Relaxed structures from a DFT study of Zn on Mo's site in free-standing monolayer 2H-MoTe2

They can include metastable forms and reference structures, such as a clean host or a free molecule. Learned potentials proposed many of the starting structures, and made any amorphous part.

A slab (Mo35Te72Zn, charge +2, net moment 2 μB), relaxed in r2SCAN+rVV10:
108
Lattice="21.2375 0 0 -10.6187 18.3922 0 0 0 20" pbc="T T F"
Te -1.766 5.173 8.13
Te 1.786 5.179 8.144
Te -7.033 14.28 8.14
Te 5.231 17.334 8.143
Te -5.25 17.352 8.144
Te 7.102 2.048 8.211
Te 14.166 2.045 8.208
Te 17.714 2.022 8.212
Te 3.579 2.067 8.19
Te 10.629 2.054 8.187
Te 5.323 5.131 8.207
Te 8.861 5.116 8.203
Te 12.397 5.111 8.208
Te 15.939 5.112 8.206
Te -3.545 8.18 8.21
Te 0.003 8.184 8.222
Te 3.552 8.19 8.198
Te 7.091 8.177 8.192
Te 10.625 8.178 8.203
Te 14.158 8.173 8.189
Te -5.308 11.234 8.203
Te -1.768 11.244 8.191
Te 1.761 11.242 8.196
Te 5.301 11.225 8.199
Te 8.848 11.237 8.205
Te 12.395 11.241 8.21
Te 7.013 14.248 8.154
Te -3.535 14.306 8.225
Te -0.006 14.302 8.192
Te 3.52 14.294 8.217
Te 10.608 14.313 8.209
Te 8.678 17.271 8.204
Te -1.755 17.377 8.2
Te 1.756 17.375 8.207
Te -8.761 17.356 8.323
Te 0.029 2.128 8.352
Mo 3.744 0.034 9.999
Mo 10.618 0.028 10
Mo 5.331 3.084 10
Mo 8.876 3.067 10
Mo 12.39 3.054 10
Mo 15.943 3.068 10
Mo 1.907 3.24 10
Mo -1.845 3.255 10
Mo -3.506 6.117 10
Mo -0.002 6.098 10
Mo 7.091 6.148 10
Mo 10.627 6.137 10
Mo 14.175 6.142 10
Mo 3.528 6.151 10
Mo -1.779 9.214 10
Mo 1.787 9.208 10
Mo 5.326 9.19 10
Mo 8.847 9.197 10
Mo 12.403 9.192 10
Mo 15.909 9.191 10
Mo -3.535 12.243 10
Mo 3.532 12.241 10
Mo -7.067 12.289 10
Mo -0.007 12.264 10
Mo 7.06 12.257 10
Mo 10.619 12.262 9.999
Mo -8.747 15.185 9.999
Mo 8.732 15.18 9.998
Mo -5.343 15.349 9.999
Mo -1.75 15.338 10
Mo 1.746 15.326 10
Mo 5.313 15.333 9.999
Zn 10.437 18.221 9.997
Mo -3.538 18.373 9.999
Mo 3.549 18.377 9.999
Mo 6.884 18.354 9.999
Te 0.03 2.13 11.649
Te -8.762 17.357 11.673
Te 7.102 2.048 11.788
Te 14.166 2.044 11.792
Te 17.714 2.021 11.787
Te 3.579 2.067 11.809
Te 10.628 2.054 11.813
Te 5.323 5.131 11.792
Te 8.861 5.116 11.797
Te 12.397 5.111 11.791
Te 15.938 5.112 11.794
Te -3.545 8.18 11.79
Te 0.003 8.184 11.777
Te 3.552 8.19 11.801
Te 7.091 8.178 11.807
Te 10.625 8.178 11.797
Te 14.157 8.173 11.81
Te -5.309 11.235 11.796
Te -1.768 11.244 11.808
Te 1.761 11.242 11.803
Te 5.301 11.225 11.801
Te 8.849 11.237 11.794
Te 12.395 11.241 11.789
Te 7.013 14.25 11.844
Te -3.536 14.306 11.774
Te -0.006 14.302 11.807
Te 3.52 14.294 11.783
Te 10.608 14.313 11.788
Te 8.681 17.273 11.79
Te -1.755 17.377 11.799
Te 1.756 17.375 11.793
Te -1.766 5.173 11.87
Te 1.786 5.18 11.855
Te -7.034 14.281 11.858
Te 5.231 17.334 11.855
Te -5.251 17.352 11.854

A slab (Mo35Te72Zn, charge +2, net moment 4 μB), relaxed in r2SCAN+rVV10:
108
Lattice="21.2375 0 0 -10.6187 18.3922 0 0 0 20" pbc="T T F"
Te -1.771 5.186 8.13
Te 1.781 5.181 8.15
Te 7.024 14.263 8.148
Te 5.245 17.337 8.129
Te 7.093 2.044 8.21
Te 14.161 2.041 8.209
Te 17.713 2.037 8.205
Te 3.554 2.054 8.202
Te 10.621 2.051 8.188
Te 5.315 5.12 8.207
Te 8.852 5.112 8.202
Te 12.391 5.11 8.21
Te 15.933 5.111 8.208
Te -3.545 8.181 8.211
Te 0.005 8.189 8.221
Te 3.552 8.189 8.198
Te 7.087 8.172 8.193
Te 10.62 8.173 8.202
Te 14.155 8.172 8.188
Te -5.303 11.229 8.201
Te -1.764 11.245 8.192
Te 1.767 11.244 8.197
Te 5.306 11.226 8.198
Te 8.844 11.233 8.208
Te 12.397 11.23 8.209
Te -7.031 14.27 8.153
Te -3.529 14.302 8.222
Te 0.001 14.301 8.192
Te 3.532 14.298 8.222
Te 10.619 14.291 8.201
Te -5.254 17.35 8.153
Te -1.755 17.374 8.201
Te 1.763 17.375 8.211
Te -0.002 2.179 8.293
Te -8.766 17.323 8.286
Te 8.733 17.307 8.298
Zn 0 0.017 10
Mo 3.711 0.004 10
Mo 10.618 0.025 10
Mo 5.321 3.074 10
Mo 8.868 3.066 10
Mo 12.386 3.05 10
Mo 15.938 3.062 10
Mo 1.871 3.235 10
Mo -1.861 3.265 10
Mo -3.508 6.117 10
Mo -0.009 6.107 10
Mo 7.083 6.14 10
Mo 10.617 6.134 10
Mo 14.172 6.143 10
Mo 3.528 6.15 10
Mo -1.776 9.216 10
Mo 1.79 9.209 10
Mo 5.325 9.19 10
Mo 8.844 9.192 10
Mo 12.399 9.183 10
Mo 15.908 9.188 10
Mo -3.531 12.241 10
Mo 3.541 12.241 10
Mo -7.06 12.27 10
Mo -0.001 12.265 10
Mo 7.058 12.268 10
Mo 10.62 12.252 10
Mo -8.764 15.178 10
Mo 8.754 15.154 10
Mo -5.329 15.34 10
Mo -1.746 15.333 10
Mo 1.751 15.326 10
Mo 5.33 15.351 10
Mo -3.534 18.374 10
Mo 3.57 18.374 10
Mo 6.861 18.376 10
Te -0.002 2.18 11.708
Te -8.765 17.323 11.714
Te 8.734 17.307 11.702
Te 7.093 2.044 11.79
Te 14.161 2.041 11.792
Te 17.714 2.037 11.794
Te 3.554 2.054 11.798
Te 10.621 2.051 11.812
Te 5.314 5.121 11.793
Te 8.852 5.112 11.798
Te 12.391 5.11 11.79
Te 15.933 5.111 11.792
Te -3.545 8.181 11.789
Te 0.005 8.189 11.779
Te 3.553 8.189 11.802
Te 7.087 8.172 11.806
Te 10.619 8.173 11.798
Te 14.155 8.172 11.812
Te -5.303 11.229 11.799
Te -1.764 11.245 11.808
Te 1.768 11.243 11.803
Te 5.306 11.225 11.802
Te 8.844 11.233 11.792
Te 12.397 11.23 11.79
Te -7.031 14.27 11.847
Te -3.529 14.302 11.778
Te 0.001 14.301 11.808
Te 3.532 14.297 11.778
Te 10.619 14.291 11.798
Te -5.254 17.351 11.846
Te -1.755 17.374 11.799
Te 1.763 17.375 11.789
Te -1.771 5.186 11.87
Te 1.782 5.181 11.85
Te 7.024 14.263 11.852
Te 5.245 17.337 11.871

A slab (Mo35Te72Zn, charge +2), relaxed in r2SCAN+rVV10:
108
Lattice="21.2375 0 0 -10.6187 18.3922 0 0 0 20" pbc="T T F"
Te -1.755 5.193 8.1
Te 1.758 5.19 8.104
Te 10.621 14.281 8.129
Te -8.589 17.334 8.086
Te 8.59 17.333 8.08
Te -5.223 17.353 8.13
Te 5.218 17.352 8.123
Te 3.543 2.052 8.224
Te 7.083 2.065 8.214
Te 10.619 2.063 8.177
Te 14.156 2.065 8.213
Te 17.697 2.055 8.213
Te 5.299 5.13 8.209
Te 8.849 5.126 8.21
Te 12.389 5.127 8.208
Te 15.939 5.134 8.202
Te -3.547 8.184 8.216
Te 0.002 8.18 8.233
Te 3.55 8.183 8.216
Te 7.084 8.183 8.188
Te 10.619 8.185 8.181
Te 14.155 8.184 8.187
Te -5.292 11.233 8.179
Te -1.761 11.243 8.192
Te 1.763 11.242 8.193
Te 5.294 11.232 8.178
Te 8.837 11.236 8.19
Te 12.403 11.237 8.191
Te -7.027 14.268 8.155
Te -3.519 14.295 8.207
Te 0 14.303 8.184
Te 3.52 14.293 8.204
Te 7.029 14.267 8.151
Te -1.753 17.381 8.207
Te 1.754 17.381 8.205
Te 0.002 1.984 8.623
Zn 10.618 17.352 9.76
Mo 8.805 15.241 9.928
Mo 12.434 15.242 9.931
Mo 10.621 0.044 9.995
Mo 5.304 3.096 10.011
Mo 8.869 3.067 10
Mo 12.37 3.068 9.998
Mo 15.938 3.103 10.004
Mo -1.926 3.362 10.012
Mo 1.927 3.359 10.017
Mo -3.488 6.108 10.004
Mo 0.001 6.071 10.01
Mo 3.488 6.113 10.007
Mo 7.062 6.153 10
Mo 10.62 6.163 9.996
Mo 14.178 6.152 9.998
Mo -1.779 9.213 10.002
Mo 1.783 9.213 10.003
Mo 5.331 9.209 9.996
Mo 8.854 9.191 9.988
Mo 12.385 9.191 9.988
Mo 15.908 9.21 9.996
Mo -3.535 12.24 9.994
Mo 3.537 12.24 9.993
Mo -7.042 12.252 9.984
Mo 0.001 12.27 9.997
Mo 7.044 12.252 9.982
Mo 10.62 12.274 9.963
Mo -1.746 15.325 9.995
Mo 1.748 15.325 9.994
Mo -5.298 15.356 9.98
Mo 5.301 15.356 9.975
Mo -6.86 18.383 10.004
Mo -3.543 18.39 9.999
Mo 3.546 18.387 9.996
Mo 6.863 18.383 9.987
Te -0.003 2.026 11.396
Te 10.619 14.319 11.746
Te -8.726 17.387 11.703
Te 8.727 17.385 11.7
Te 3.552 2.042 11.804
Te 17.687 2.039 11.793
Te 7.091 2.057 11.789
Te 10.621 2.06 11.818
Te 14.152 2.058 11.782
Te 5.304 5.14 11.801
Te 8.853 5.128 11.787
Te 12.387 5.128 11.786
Te 15.935 5.139 11.8
Te -3.553 8.19 11.786
Te 0.001 8.189 11.778
Te 3.556 8.193 11.789
Te 7.092 8.194 11.802
Te 10.619 8.194 11.8
Te 14.147 8.192 11.801
Te -5.304 11.243 11.805
Te 5.307 11.244 11.804
Te -1.764 11.25 11.803
Te 1.767 11.251 11.803
Te 8.851 11.254 11.766
Te 12.388 11.253 11.767
Te -7.068 14.3 11.777
Te -3.532 14.298 11.774
Te 0.002 14.306 11.807
Te 3.535 14.299 11.771
Te 7.07 14.3 11.774
Te 5.226 17.343 11.844
Te -1.752 17.379 11.787
Te 1.757 17.379 11.786
Te -1.766 5.201 11.918
Te 1.766 5.203 11.92
Te -5.216 17.342 11.85

A slab (Mo35Te72Zn, charge +2, net moment 2 μB), relaxed in r2SCAN+rVV10:
108
Lattice="21.2375 0 0 -10.6187 18.3922 0 0 0 20" pbc="T T F"
Te -1.765 5.175 8.127
Te 1.782 5.181 8.137
Te -7.032 14.279 8.142
Te 5.233 17.338 8.145
Te -5.246 17.352 8.142
Te 7.105 2.045 8.207
Te 14.163 2.044 8.205
Te 17.717 2.026 8.213
Te 3.575 2.068 8.192
Te 10.629 2.052 8.187
Te 5.322 5.126 8.209
Te 8.86 5.116 8.202
Te 12.397 5.112 8.206
Te 15.939 5.111 8.207
Te -3.544 8.177 8.208
Te 0.004 8.182 8.225
Te 3.554 8.186 8.198
Te 7.093 8.177 8.189
Te 10.625 8.178 8.202
Te 14.158 8.173 8.188
Te -5.304 11.231 8.201
Te -1.766 11.242 8.19
Te 1.765 11.24 8.194
Te 5.303 11.223 8.198
Te 8.849 11.236 8.204
Te 12.399 11.24 8.207
Te -3.533 14.303 8.222
Te -0.003 14.298 8.191
Te 3.523 14.293 8.215
Te 7.016 14.253 8.156
Te 10.609 14.306 8.205
Te 8.689 17.278 8.209
Te -1.752 17.374 8.199
Te 1.758 17.372 8.204
Te 0.031 2.154 8.343
Te -8.773 17.363 8.343
Mo 3.75 0.028 9.999
Mo 10.621 0.023 9.998
Mo 5.335 3.075 9.999
Mo 8.874 3.067 9.998
Mo 12.391 3.057 9.998
Mo 15.94 3.064 9.999
Mo -1.848 3.262 10
Mo 1.91 3.253 10.001
Mo -3.501 6.115 9.999
Mo -0.002 6.091 10
Mo 3.521 6.145 9.999
Mo 7.09 6.15 9.999
Mo 10.627 6.137 9.998
Mo 14.174 6.144 9.998
Mo -1.78 9.213 9.999
Mo 1.791 9.207 9.999
Mo 5.33 9.186 9.999
Mo 8.847 9.196 9.998
Mo 12.403 9.192 9.998
Mo 15.912 9.187 9.998
Mo -3.532 12.242 9.998
Mo 3.534 12.241 9.998
Mo -7.062 12.283 9.998
Mo -0.003 12.259 9.998
Mo 7.061 12.257 9.999
Mo 10.622 12.259 9.998
Mo -8.753 15.178 9.998
Mo 8.742 15.18 9.998
Mo -5.336 15.348 9.998
Mo -1.749 15.334 9.998
Mo 1.748 15.325 9.998
Mo 5.312 15.335 9.998
Zn 10.397 18.309 10
Mo -3.533 18.374 9.998
Mo 3.547 18.379 9.998
Mo 6.889 18.354 9.999
Te 0.032 2.161 11.664
Te -8.776 17.366 11.651
Te 7.106 2.045 11.79
Te 14.162 2.044 11.791
Te 17.715 2.026 11.787
Te 3.577 2.068 11.807
Te 10.629 2.052 11.809
Te 5.323 5.127 11.788
Te 8.86 5.115 11.794
Te 12.397 5.112 11.79
Te 15.938 5.111 11.79
Te -3.544 8.178 11.789
Te 0.004 8.183 11.774
Te 3.555 8.187 11.799
Te 7.093 8.177 11.808
Te 10.625 8.178 11.795
Te 14.157 8.174 11.809
Te -5.304 11.231 11.795
Te -1.766 11.242 11.807
Te 1.765 11.24 11.803
Te 5.303 11.223 11.799
Te 8.849 11.236 11.793
Te 12.399 11.24 11.789
Te -3.533 14.303 11.774
Te -0.003 14.298 11.805
Te 3.522 14.293 11.782
Te 7.017 14.254 11.842
Te 10.609 14.307 11.791
Te 8.69 17.28 11.787
Te -1.752 17.374 11.797
Te 1.758 17.372 11.792
Te -1.765 5.176 11.873
Te 1.783 5.184 11.863
Te -7.032 14.28 11.854
Te 5.231 17.338 11.852
Te -5.245 17.351 11.854

A slab (Mo35Te72Zn, net moment 4 μB), relaxed in r2SCAN+rVV10:
108
Lattice="21.2375 0 0 -10.6187 18.3922 0 0 0 20" pbc="T T F"
Te -7.035 14.28 8.146
Te -5.264 17.346 8.146
Te 7.089 2.037 8.209
Te 10.628 2.044 8.196
Te 14.167 2.037 8.202
Te 17.728 2.027 8.213
Te 3.542 2.052 8.22
Te 0.048 2.199 8.19
Te 5.319 5.118 8.203
Te 8.857 5.105 8.204
Te 12.399 5.104 8.202
Te 15.94 5.106 8.202
Te -1.771 5.167 8.171
Te 1.794 5.192 8.156
Te -3.541 8.188 8.196
Te 0.001 8.195 8.209
Te 3.547 8.194 8.195
Te 7.087 8.171 8.196
Te 10.627 8.171 8.203
Te 14.164 8.167 8.195
Te -5.304 11.232 8.2
Te -1.769 11.246 8.194
Te 1.762 11.245 8.194
Te 5.296 11.224 8.194
Te 8.846 11.229 8.202
Te 12.4 11.237 8.209
Te 7.019 14.242 8.155
Te -3.538 14.305 8.222
Te -0.005 14.302 8.194
Te 3.522 14.295 8.207
Te 10.614 14.302 8.216
Te 8.73 17.249 8.177
Te 5.256 17.344 8.169
Te -1.76 17.371 8.2
Te 1.756 17.365 8.195
Te -8.827 17.362 8.347
Mo 10.621 0.006 9.996
Zn 20.977 0.145 9.976
Mo 5.327 3.077 9.998
Mo 8.864 3.057 9.996
Mo 12.395 3.058 9.995
Mo 15.94 3.059 9.992
Mo -1.785 3.185 9.99
Mo 1.839 3.237 9.996
Mo 0.012 6.141 9.994
Mo 7.087 6.137 9.996
Mo 10.629 6.126 9.996
Mo 14.169 6.13 9.995
Mo -3.531 6.154 9.994
Mo 3.544 6.163 9.996
Mo -1.777 9.213 9.996
Mo 1.778 9.213 9.995
Mo 5.317 9.193 9.995
Mo 8.85 9.188 9.995
Mo 12.404 9.189 9.996
Mo 15.925 9.192 9.996
Mo -3.536 12.246 9.997
Mo 3.53 12.247 9.995
Mo 7.053 12.241 9.995
Mo 10.618 12.244 9.996
Mo -7.056 12.276 9.997
Mo -0.004 12.264 9.996
Mo -8.746 15.182 10.001
Mo 8.736 15.185 9.99
Mo -5.333 15.342 9.999
Mo -1.755 15.332 9.997
Mo 1.752 15.325 9.995
Mo 5.306 15.312 9.992
Mo 6.968 18.345 9.987
Mo -6.897 18.377 10.002
Mo -3.54 18.366 9.998
Mo 3.523 18.374 9.993
Te -8.811 17.352 11.669
Te 7.09 2.038 11.786
Te 10.63 2.044 11.796
Te 14.17 2.036 11.785
Te 17.73 2.024 11.766
Te 3.541 2.057 11.778
Te 0.049 2.187 11.786
Te 5.319 5.12 11.79
Te 8.858 5.106 11.788
Te 12.4 5.104 11.788
Te 15.941 5.103 11.786
Te -1.77 5.162 11.816
Te 1.793 5.193 11.834
Te -3.54 8.186 11.795
Te 0 8.194 11.781
Te 3.547 8.194 11.796
Te 7.086 8.172 11.795
Te 10.627 8.171 11.788
Te 14.164 8.166 11.796
Te -5.304 11.23 11.794
Te -1.768 11.245 11.799
Te 1.763 11.245 11.796
Te 5.297 11.225 11.796
Te 8.845 11.229 11.788
Te 12.399 11.236 11.784
Te 7.021 14.245 11.83
Te -3.536 14.303 11.774
Te -0.003 14.302 11.798
Te 3.524 14.296 11.78
Te 10.607 14.301 11.775
Te 5.263 17.346 11.813
Te 8.748 17.259 11.784
Te -1.758 17.371 11.794
Te 1.759 17.366 11.795
Te -7.034 14.277 11.852
Te -5.259 17.346 11.854

A slab (Mo35Te72Zn, net moment 2 μB), relaxed in r2SCAN+rVV10:
108
Lattice="21.2375 0 0 -10.6187 18.3922 0 0 0 20" pbc="T T F"
Te -7.016 14.256 8.094
Te -5.235 17.342 8.094
Te 7.092 2.042 8.193
Te 10.639 2.046 8.195
Te 14.184 2.037 8.225
Te 3.53 2.078 8.202
Te -1.765 5.136 8.214
Te 5.317 5.126 8.197
Te 8.86 5.107 8.2
Te 12.405 5.101 8.207
Te 15.947 5.092 8.225
Te 1.787 5.195 8.169
Te -3.536 8.176 8.202
Te 0 8.187 8.218
Te 3.546 8.195 8.196
Te 7.086 8.172 8.192
Te 10.627 8.168 8.2
Te 14.167 8.158 8.195
Te -5.298 11.22 8.186
Te -1.762 11.238 8.188
Te 1.765 11.243 8.195
Te 5.296 11.225 8.196
Te 8.839 11.226 8.197
Te 12.398 11.231 8.194
Te 7.014 14.249 8.169
Te -3.523 14.297 8.197
Te 0.006 14.301 8.188
Te 3.529 14.301 8.218
Te 10.585 14.298 8.204
Te -8.734 17.305 8.218
Te -1.746 17.372 8.186
Te 1.772 17.368 8.202
Te 5.291 17.354 8.215
Te 17.747 2.017 8.282
Te 0.061 2.136 8.284
Te 8.802 17.273 8.286
Mo -8.733 15.175 9.932
Mo -6.89 18.371 9.932
Mo 10.624 0.006 9.993
Mo 5.328 3.078 9.981
Mo 8.865 3.056 9.988
Mo 12.398 3.058 10.004
Mo 15.944 3.057 10.033
Mo 1.835 3.251 10.016
Mo 0.016 6.146 10.018
Mo 7.088 6.136 9.992
Mo 10.63 6.125 9.994
Mo 14.17 6.128 10.004
Mo -3.532 6.155 10.014
Mo 3.546 6.166 9.997
Mo -1.776 9.214 9.999
Mo 1.778 9.214 9.998
Mo 5.319 9.192 9.994
Mo 8.849 9.188 9.992
Mo 12.406 9.189 9.988
Mo 15.927 9.191 9.993
Mo -3.534 12.245 9.981
Mo 3.529 12.247 9.999
Mo 7.053 12.241 9.997
Mo 10.617 12.24 9.982
Mo -7.053 12.278 9.973
Mo -0.003 12.264 9.992
Mo 8.72 15.178 10.017
Mo -5.332 15.341 9.956
Mo -1.752 15.332 9.982
Mo 1.752 15.325 9.999
Mo 5.305 15.307 10.018
Mo -3.54 18.364 9.973
Mo 3.524 18.376 10.014
Mo -1.772 3.178 10.065
Mo 6.982 18.341 10.065
Zn 20.824 0.241 10.192
Te -8.92 17.412 11.495
Te -3.545 14.31 11.748
Te 10.637 14.308 11.75
Te 3.547 2.029 11.75
Te 7.085 2.031 11.768
Te 10.622 2.042 11.795
Te 14.158 2.036 11.809
Te 17.72 2.033 11.833
Te 5.321 5.112 11.784
Te 8.856 5.103 11.783
Te 12.395 5.106 11.794
Te 15.936 5.116 11.809
Te -1.775 5.192 11.848
Te -3.543 8.199 11.802
Te 0.002 8.207 11.792
Te 3.551 8.197 11.796
Te 7.089 8.17 11.792
Te 10.629 8.173 11.783
Te 14.162 8.174 11.795
Te -5.307 11.24 11.779
Te 1.76 11.246 11.798
Te 5.296 11.22 11.796
Te 8.853 11.229 11.784
Te 12.404 11.243 11.769
Te -1.772 11.252 11.793
Te -7.04 14.296 11.811
Te -0.011 14.303 11.794
Te 3.513 14.289 11.793
Te -5.282 17.344 11.81
Te 5.237 17.335 11.849
Te -1.768 17.37 11.779
Te 1.748 17.363 11.802
Te 0.063 2.279 11.906
Te 1.807 5.208 11.854
Te 7.012 14.225 11.855
Te 8.68 17.201 11.905

A slab (Mo35Te72Zn, net moment 4 μB), relaxed in r2SCAN+rVV10:
108
Lattice="21.2375 0 0 -10.6187 18.3922 0 0 0 20" pbc="T T F"
Te 7.016 14.27 8.145
Te 5.248 17.333 8.145
Te 7.098 2.046 8.211
Te 10.624 2.047 8.201
Te 14.157 2.033 8.212
Te 17.702 2.038 8.232
Te 3.573 2.063 8.199
Te -0.035 2.186 8.202
Te 5.32 5.124 8.211
Te 8.857 5.114 8.205
Te 12.394 5.109 8.21
Te 15.93 5.115 8.209
Te -1.773 5.185 8.152
Te 1.784 5.153 8.183
Te -3.542 8.187 8.207
Te 0.006 8.19 8.216
Te 3.546 8.188 8.199
Te 7.084 8.178 8.201
Te 10.621 8.179 8.21
Te 14.158 8.174 8.199
Te -5.299 11.231 8.207
Te -1.765 11.243 8.198
Te 1.765 11.242 8.199
Te 5.299 11.229 8.203
Te 8.839 11.244 8.212
Te 12.394 11.239 8.209
Te -7.015 14.264 8.152
Te -3.523 14.303 8.216
Te 0 14.299 8.199
Te 3.525 14.297 8.219
Te 10.615 14.312 8.232
Te -8.742 17.269 8.202
Te -5.264 17.361 8.183
Te -1.755 17.369 8.199
Te 1.755 17.367 8.203
Te 8.816 17.352 8.38
Mo 3.666 0.019 10
Mo 10.618 0.005 10.001
Zn 0.873 0.503 10
Mo 5.33 3.077 10
Mo 8.865 3.071 10.001
Mo 12.389 3.059 10.001
Mo 15.918 3.073 10.001
Mo -1.82 3.236 10
Mo 1.849 3.166 10
Mo -3.525 6.144 10.001
Mo -0.006 6.132 10.001
Mo 7.092 6.143 10.001
Mo 10.623 6.133 10.001
Mo 14.164 6.142 10.001
Mo 3.541 6.161 10
Mo -1.772 9.212 10.001
Mo 1.784 9.21 10.001
Mo 5.314 9.193 10.001
Mo 8.843 9.2 10.001
Mo 12.401 9.196 10.001
Mo 15.921 9.192 10.001
Mo 3.531 12.244 10
Mo 10.62 12.249 10.001
Mo -7.06 12.267 10.001
Mo -3.527 12.252 10.001
Mo -0.001 12.261 10.001
Mo 7.049 12.271 10.001
Mo -8.726 15.197 10
Mo 8.716 15.183 10
Mo -5.311 15.321 10.001
Mo -1.751 15.332 10.001
Mo 1.75 15.328 10
Mo 5.315 15.33 9.999
Mo -3.512 18.379 10
Mo 3.532 18.362 10.001
Mo 6.888 18.35 10
Te 8.811 17.348 11.624
Te 7.097 2.046 11.79
Te 10.624 2.047 11.8
Te 14.157 2.033 11.79
Te 17.703 2.037 11.769
Te 3.573 2.063 11.8
Te -0.034 2.185 11.798
Te 5.32 5.124 11.79
Te 8.857 5.114 11.796
Te 12.394 5.109 11.792
Te 15.931 5.115 11.793
Te -1.773 5.184 11.849
Te 1.785 5.153 11.817
Te -3.542 8.187 11.795
Te 0.006 8.19 11.785
Te 3.546 8.188 11.803
Te 7.084 8.178 11.8
Te 10.621 8.179 11.792
Te 14.158 8.175 11.803
Te -5.299 11.231 11.795
Te -1.765 11.243 11.804
Te 1.765 11.242 11.802
Te 5.299 11.229 11.799
Te 8.839 11.244 11.79
Te 12.394 11.239 11.793
Te -7.015 14.265 11.849
Te -3.523 14.303 11.785
Te 0 14.3 11.802
Te 3.526 14.297 11.781
Te 10.616 14.313 11.768
Te -8.744 17.27 11.798
Te -5.264 17.362 11.817
Te -1.755 17.369 11.803
Te 1.755 17.367 11.799
Te 7.016 14.271 11.855
Te 5.248 17.333 11.855

A slab (Mo35Te72Zn, net moment 6 μB), relaxed in r2SCAN+rVV10:
108
Lattice="21.2375 0 0 -10.6187 18.3922 0 0 0 20" pbc="T T F"
Te -1.769 5.201 8.135
Te 1.772 5.203 8.134
Te -6.994 14.256 8.134
Te 6.998 14.256 8.134
Te -5.222 17.323 8.133
Te 5.227 17.324 8.135
Te 7.083 2.036 8.209
Te 10.62 2.047 8.196
Te 14.157 2.036 8.21
Te 5.306 5.114 8.209
Te 8.848 5.107 8.21
Te 12.393 5.107 8.21
Te 15.935 5.113 8.21
Te -3.544 8.188 8.205
Te 0.001 8.202 8.216
Te 3.548 8.188 8.205
Te 7.084 8.172 8.197
Te 10.62 8.178 8.21
Te 14.156 8.172 8.196
Te -5.297 11.225 8.205
Te -1.761 11.242 8.194
Te 1.764 11.242 8.194
Te 5.301 11.225 8.205
Te 8.843 11.243 8.21
Te 12.398 11.243 8.21
Te -3.511 14.289 8.216
Te 0.002 14.296 8.194
Te 3.515 14.289 8.217
Te -1.751 17.368 8.205
Te 1.754 17.368 8.204
Te 3.523 2.032 8.252
Te 17.717 2.032 8.251
Te 0.003 2.164 8.289
Te 10.62 14.33 8.252
Te -8.736 17.308 8.287
Te 8.743 17.309 8.291
Mo 10.621 0.013 9.999
Mo 5.329 3.076 10
Mo 8.857 3.055 9.999
Mo 12.384 3.055 10
Mo 15.912 3.075 10
Mo -1.81 3.287 10
Mo 1.813 3.291 10
Mo -3.516 6.147 10
Mo 0.002 6.143 10
Mo 3.519 6.147 10
Mo 7.075 6.141 10
Mo 10.62 6.131 9.999
Mo 14.165 6.14 10
Mo -1.778 9.217 10
Mo 1.781 9.217 10
Mo 5.322 9.189 10
Mo 8.839 9.196 10
Mo 12.402 9.197 9.999
Mo 15.919 9.188 9.999
Mo -3.523 12.24 10
Mo 3.526 12.24 10
Mo 10.62 12.243 10
Mo -7.05 12.271 10
Mo 0.002 12.26 10
Mo 7.053 12.271 10
Mo -8.67 15.179 9.999
Mo 8.673 15.177 10.001
Mo -5.294 15.319 10
Mo -1.743 15.323 9.999
Mo 1.746 15.324 10
Mo 5.298 15.319 10
Mo -6.858 18.315 10
Mo 6.863 18.317 10.001
Mo -3.531 18.364 10
Mo 3.534 18.364 10
Zn 10.617 18.388 10.001
Te 3.522 2.032 11.748
Te 0.002 2.163 11.712
Te 10.621 14.33 11.748
Te -8.741 17.311 11.709
Te 8.739 17.307 11.714
Te 7.083 2.036 11.79
Te 10.62 2.047 11.803
Te 14.157 2.036 11.79
Te 17.718 2.033 11.75
Te 5.306 5.114 11.791
Te 8.848 5.107 11.789
Te 12.393 5.107 11.789
Te 15.935 5.114 11.79
Te -3.544 8.188 11.794
Te 0.001 8.202 11.783
Te 3.548 8.188 11.794
Te 7.084 8.172 11.803
Te 10.62 8.178 11.789
Te 14.156 8.172 11.803
Te -5.297 11.225 11.794
Te -1.761 11.242 11.805
Te 1.764 11.242 11.805
Te 5.3 11.225 11.795
Te 8.843 11.243 11.79
Te 12.398 11.243 11.79
Te -3.511 14.289 11.783
Te 0.002 14.296 11.805
Te 3.515 14.289 11.783
Te -1.751 17.368 11.794
Te 1.754 17.367 11.795
Te -1.769 5.202 11.865
Te 1.772 5.203 11.867
Te -6.994 14.256 11.865
Te 6.997 14.255 11.866
Te -5.222 17.323 11.866
Te 5.225 17.324 11.865
